Relaxed structures: Pmn21 TaIrTe4(001) on Fm-3m Au(110)

3 cells of TaIrTe4(001) on 12 of Au(110), with [100] along [1-10]; the film is strained by +4.2% and −4.1% in the plane and +0.1% along its normal. The learned potential PET-MAD placed the film on the substrate, for up to three pairs of terminations. DFT then relaxed up to 6 Å on each side of the interface, with the rest of the substrate held and the rest of the film rigid, and the same atoms of each slab alone.

The interface (96 Au, 12 Ir, 12 Ta and 48 Te atoms), relaxed in r2SCAN+rVV10:
168
Lattice="-11.6294 0 0 -2.9074 -12.3348 0 0 0 35.84" pbc="T T F"
Au -13.077 -10.282 6.501
Au -10.17 -10.282 6.501
Au -7.262 -10.282 6.501
Au -4.355 -10.282 6.501
Au -13.077 -6.171 6.501
Au -10.17 -6.171 6.501
Au -7.262 -6.171 6.501
Au -4.355 -6.171 6.501
Au -10.17 -2.059 6.501
Au -7.262 -2.059 6.501
Au -4.355 -2.059 6.501
Au -1.448 -2.059 6.501
Au -11.625 -8.227 7.76
Au -8.717 -8.227 7.76
Au -5.81 -8.227 7.76
Au -2.903 -8.227 7.76
Au -11.625 -4.115 7.76
Au -8.717 -4.115 7.76
Au -5.81 -4.115 7.76
Au -2.903 -4.115 7.76
Au -11.625 -0.004 7.76
Au -8.717 -0.004 7.76
Au -5.81 -0.004 7.76
Au -2.903 -0.004 7.76
Au -13.079 -10.28 9.343
Au -10.172 -10.28 9.343
Au -7.264 -10.28 9.343
Au -4.357 -10.28 9.343
Au -13.079 -6.169 9.343
Au -10.172 -6.169 9.343
Au -7.264 -6.169 9.343
Au -4.357 -6.169 9.343
Au -10.172 -2.057 9.343
Au -7.264 -2.057 9.343
Au -4.357 -2.057 9.343
Au -1.45 -2.057 9.343
Au -11.628 -8.223 10.758
Au -8.72 -8.223 10.758
Au -5.813 -8.223 10.758
Au -2.906 -8.223 10.758
Au -11.628 -4.111 10.758
Au -8.72 -4.111 10.758
Au -5.813 -4.111 10.758
Au -2.906 -4.111 10.758
Au -11.628 0.001 10.758
Au -8.721 0.001 10.758
Au -5.813 0.001 10.758
Au -2.906 0.001 10.758
Au -13.081 -10.259 12.214
Au -10.183 -10.256 12.208
Au -7.27 -10.261 12.202
Au -4.355 -10.263 12.21
Au -10.18 -6.151 12.228
Au -7.275 -6.165 12.213
Au -4.354 -6.164 12.217
Au -1.454 -6.151 12.229
Au -10.186 -2.087 12.215
Au -7.272 -2.076 12.207
Au -4.349 -2.075 12.212
Au -1.458 -2.085 12.221
Au -8.719 -12.328 13.583
Au -5.813 -12.319 13.598
Au -11.633 -8.171 13.645
Au -8.74 -8.197 13.636
Au -5.815 -8.209 13.631
Au -5.811 -4.136 13.627
Au -8.732 -0.014 13.588
Au -0.008 -0.013 13.593
Au -2.894 -8.199 13.652
Au -11.645 -4.138 13.702
Au -8.728 -4.141 13.683
Au -2.911 -4.136 13.697
Au -13.095 -10.303 15.124
Au -10.201 -10.291 15.119
Au -7.276 -10.238 15.147
Au -10.167 -2.126 15.13
Au -7.256 -2.093 15.117
Au -4.375 -2.075 15.131
Au -1.482 -2.1 15.15
Au -4.348 -10.255 15.154
Au -7.297 -6.163 15.157
Au -4.325 -6.187 15.171
Au -10.213 -6.093 15.268
Au -1.457 -6.123 15.274
Au -8.717 -12.326 16.347
Au -5.823 -12.317 16.359
Au -11.641 -8.297 16.449
Au -8.755 -8.246 16.445
Au -11.64 -0.055 16.37
Au -8.723 -0.053 16.375
Au -2.896 -8.294 16.509
Au -5.823 -8.231 16.456
Au -5.815 -4.151 16.46
Au -8.662 -4.067 16.585
Au -2.988 -4.07 16.591
Au -11.654 -4.026 16.598
Te -9.581 -6.852 18.746
Te -5.755 -6.797 18.791
Te -1.878 -6.83 18.754
Te -10.144 -0.425 18.832
Te -6.249 -0.41 18.932
Te -2.41 -0.421 18.945
Te -11.774 -3.694 19.299
Te -7.954 -3.686 19.271
Te -3.986 -3.708 19.254
Te -11.305 -9.772 19.402
Te -7.413 -9.804 19.433
Te -3.541 -9.784 19.415
Ta -11.527 -6.232 20.643
Ir -7.266 -12.166 20.742
Ir -11.149 -12.142 20.694
Ir -3.384 -12.15 20.713
Ta -7.709 -6.22 20.671
Ta -3.784 -6.235 20.663
Ir -13.252 -8.579 20.798
Ir -9.377 -8.587 20.802
Ir -5.499 -8.586 20.811
Ta -6.019 -2.252 20.803
Ta -9.908 -2.206 20.801
Ta -2.127 -2.247 20.831
Te -13.095 -10.942 22.069
Te -9.235 -10.943 22.086
Te -5.338 -10.944 22.091
Te -9.664 -4.757 22.145
Te -5.77 -4.782 22.12
Te -1.88 -4.794 22.142
Te -11.332 -7.984 22.619
Te -7.458 -7.995 22.628
Te -3.575 -7.995 22.631
Te -11.82 -1.603 22.702
Te -7.945 -1.609 22.674
Te -4.077 -1.645 22.699
Te -11.089 -10.714 25.516
Te -7.213 -10.714 25.516
Te -3.336 -10.714 25.516
Te -11.586 -4.331 25.481
Te -7.71 -4.331 25.481
Te -3.833 -4.331 25.481
Te -13.283 -7.47 25.941
Te -9.406 -7.47 25.941
Te -5.53 -7.47 25.941
Te -9.911 -1.352 26.139
Te -6.035 -1.352 26.139
Te -2.159 -1.352 26.139
Ir -13.004 -11.304 27.344
Ir -9.127 -11.304 27.344
Ir -5.251 -11.304 27.344
Ta -9.655 -4.945 27.353
Ta -5.779 -4.945 27.353
Ta -1.902 -4.945 27.353
Ta -11.303 -8.917 27.459
Ta -7.426 -8.917 27.459
Ta -3.55 -8.917 27.459
Ir -11.833 -2.554 27.509
Ir -7.956 -2.554 27.509
Ir -4.08 -2.554 27.509
Te -8.144 -0.176 28.749
Te -4.268 -0.176 28.749
Te -0.391 -0.176 28.749
Te -11.548 -6.389 28.887
Te -7.672 -6.389 28.887
Te -3.796 -6.389 28.887
Te -13.242 -9.514 29.336
Te -9.366 -9.514 29.336
Te -5.489 -9.514 29.336
Te -9.866 -3.182 29.326
Te -5.989 -3.182 29.326
Te -2.113 -3.182 29.326

The strained slab of Pmn21 TaIrTe4(001) alone (12 Ir, 12 Ta and 48 Te atoms), relaxed in r2SCAN+rVV10:
72
Lattice="-11.6294 0 0 -2.9074 -12.3348 0 0 0 24" pbc="T T F"
Te -9.629 -6.85 6.69
Te -5.753 -6.85 6.69
Te -1.876 -6.85 6.69
Te -10.135 -0.466 6.833
Te -6.259 -0.466 6.833
Te -2.382 -0.466 6.833
Te -11.785 -3.671 7.236
Te -7.909 -3.671 7.236
Te -4.032 -3.671 7.236
Te -11.282 -9.817 7.35
Te -7.406 -9.817 7.35
Te -3.529 -9.817 7.35
Ir -11.132 -12.171 8.638
Ir -7.256 -12.171 8.638
Ir -3.379 -12.171 8.638
Ta -11.554 -6.242 8.58
Ta -7.678 -6.242 8.58
Ta -3.801 -6.242 8.58
Ir -13.241 -8.602 8.721
Ir -9.364 -8.602 8.721
Ir -5.488 -8.602 8.721
Ta -9.902 -2.235 8.789
Ta -6.025 -2.235 8.789
Ta -2.149 -2.235 8.789
Te -13.089 -10.957 10.005
Te -9.213 -10.957 10.005
Te -5.336 -10.957 10.005
Te -9.671 -4.798 10.102
Te -5.795 -4.798 10.102
Te -1.919 -4.798 10.102
Te -11.325 -8.007 10.542
Te -7.449 -8.007 10.542
Te -3.572 -8.007 10.542
Te -11.829 -1.602 10.663
Te -7.952 -1.602 10.663
Te -4.076 -1.602 10.663
Te -11.086 -10.762 13.415
Te -7.209 -10.762 13.415
Te -3.333 -10.762 13.415
Te -11.583 -4.379 13.379
Te -7.706 -4.379 13.379
Te -3.83 -4.379 13.379
Te -13.279 -7.518 13.84
Te -9.403 -7.518 13.84
Te -5.526 -7.518 13.84
Te -9.908 -1.4 14.038
Te -6.032 -1.4 14.038
Te -2.155 -1.4 14.038
Ir -13 -11.352 15.243
Ir -9.124 -11.352 15.243
Ir -5.247 -11.352 15.243
Ta -9.652 -4.993 15.252
Ta -5.775 -4.993 15.252
Ta -1.899 -4.993 15.252
Ta -11.299 -8.966 15.358
Ta -7.423 -8.966 15.358
Ta -3.546 -8.966 15.358
Ir -11.829 -2.602 15.408
Ir -7.953 -2.602 15.408
Ir -4.076 -2.602 15.408
Te -8.141 -0.224 16.648
Te -4.264 -0.224 16.648
Te -0.388 -0.224 16.648
Te -11.545 -6.437 16.786
Te -7.669 -6.437 16.786
Te -3.792 -6.437 16.786
Te -13.239 -9.562 17.235
Te -9.362 -9.562 17.235
Te -5.486 -9.562 17.235
Te -9.863 -3.23 17.225
Te -5.986 -3.23 17.225
Te -2.11 -3.23 17.225
